Relaxed structures: I4/mcm Mo5Si3(110) on P6/mmm ScB2(10-11)

3 cells of Mo5Si3(110) on 7 of ScB2(10-11), with [001] along [2-1-1-3]; the film is strained by +1.6% and −3.5% in the plane and +0.6% along its normal. The learned potential PET-MAD placed the film on the substrate, for up to three pairs of terminations. DFT then relaxed up to 6 Å on each side of the interface, with the rest of the substrate held and the rest of the film rigid, and the same atoms of each slab alone.

The strained slab of I4/mcm Mo5Si3(110) alone (60 Mo and 36 Si atoms), relaxed in r2SCAN+rVV10:
96
Lattice="1.5716 4.4573 0 -18.8598 8.9147 0 0 0 25.92" pbc="T T F"
Si -4.239 3.784 6.673
Si -10.787 6.013 6.656
Si -3.452 6.013 6.654
Si -17.335 8.242 6.669
Si -10.001 8.242 6.671
Si -16.549 10.47 6.658
Si -7.906 3.784 7.604
Si -0.571 3.784 7.604
Si -13.668 8.241 7.604
Mo -0.076 1.122 7.718
Mo -2.638 1.989 7.718
Mo -5.839 5.58 7.718
Mo -8.401 6.446 7.718
Mo -11.602 10.037 7.718
Mo -14.164 10.903 7.718
Mo -5.635 3.01 8.689
Mo -2.843 4.558 8.689
Mo -11.397 7.468 8.689
Mo -15.94 9.015 8.689
Mo -8.605 9.015 8.689
Mo -17.16 11.925 8.689
Si -3.56 2.31 10.05
Mo -0.959 2.68 10.037
Mo -7.519 4.888 10.037
Mo -0.185 4.888 10.037
Si -4.918 5.259 10.05
Si -9.323 6.767 10.05
Mo -14.056 7.137 10.037
Mo -6.721 7.137 10.037
Mo -13.282 9.346 10.037
Si -18.015 9.716 10.05
Si -10.681 9.716 10.05
Si -15.085 11.224 10.05
Mo -5.587 2.995 11.388
Mo -2.891 4.574 11.388
Mo -11.35 7.452 11.388
Mo -15.988 9.031 11.388
Mo -8.654 9.031 11.388
Mo -17.112 11.91 11.388
Si -7.907 3.785 12.343
Si -0.573 3.784 12.343
Si -13.67 8.242 12.343
Mo -0.058 1.113 12.455
Mo -2.657 1.997 12.455
Mo -5.82 5.571 12.455
Mo -8.419 6.455 12.455
Mo -11.583 10.028 12.455
Mo -14.182 10.912 12.455
Si -4.239 3.786 13.465
Si -10.787 6.013 13.468
Si -3.453 6.014 13.468
Si -17.336 8.243 13.465
Si -10.002 8.243 13.465
Si -16.549 10.471 13.468
Mo -6.607 3.342 14.475
Mo 0.727 3.342 14.475
Mo -1.871 4.227 14.473
Mo -12.37 7.799 14.475
Mo -14.968 8.685 14.473
Mo -7.633 8.685 14.473
Si -1.358 1.555 14.558
Si -7.121 6.013 14.558
Si -12.883 10.47 14.558
Mo -3.661 2.343 15.528
Mo -4.816 5.227 15.528
Mo -9.423 6.801 15.528
Mo -17.913 9.684 15.528
Mo -10.579 9.684 15.528
Mo -15.186 11.258 15.528
Mo -0.968 2.661 16.867
Si -5.684 3.017 16.87
Si -2.794 4.551 16.87
Mo -7.51 4.908 16.867
Mo -0.176 4.908 16.867
Mo -14.065 7.119 16.867
Mo -6.731 7.119 16.867
Si -11.447 7.474 16.87
Si -15.892 9.008 16.87
Si -8.557 9.008 16.87
Mo -13.273 9.365 16.867
Si -17.21 11.931 16.87
Mo -3.602 2.332 18.227
Mo -4.871 5.238 18.228
Mo -9.365 6.789 18.227
Mo -17.968 9.695 18.228
Mo -10.633 9.695 18.228
Mo -15.127 11.246 18.227
Mo -6.714 3.369 19.09
Mo 0.621 3.369 19.09
Mo -1.765 4.201 19.09
Mo -12.477 7.826 19.09
Mo -14.862 8.658 19.09
Mo -7.527 8.658 19.09
Si -1.354 1.553 19.297
Si -7.117 6.01 19.297
Si -12.88 10.468 19.297
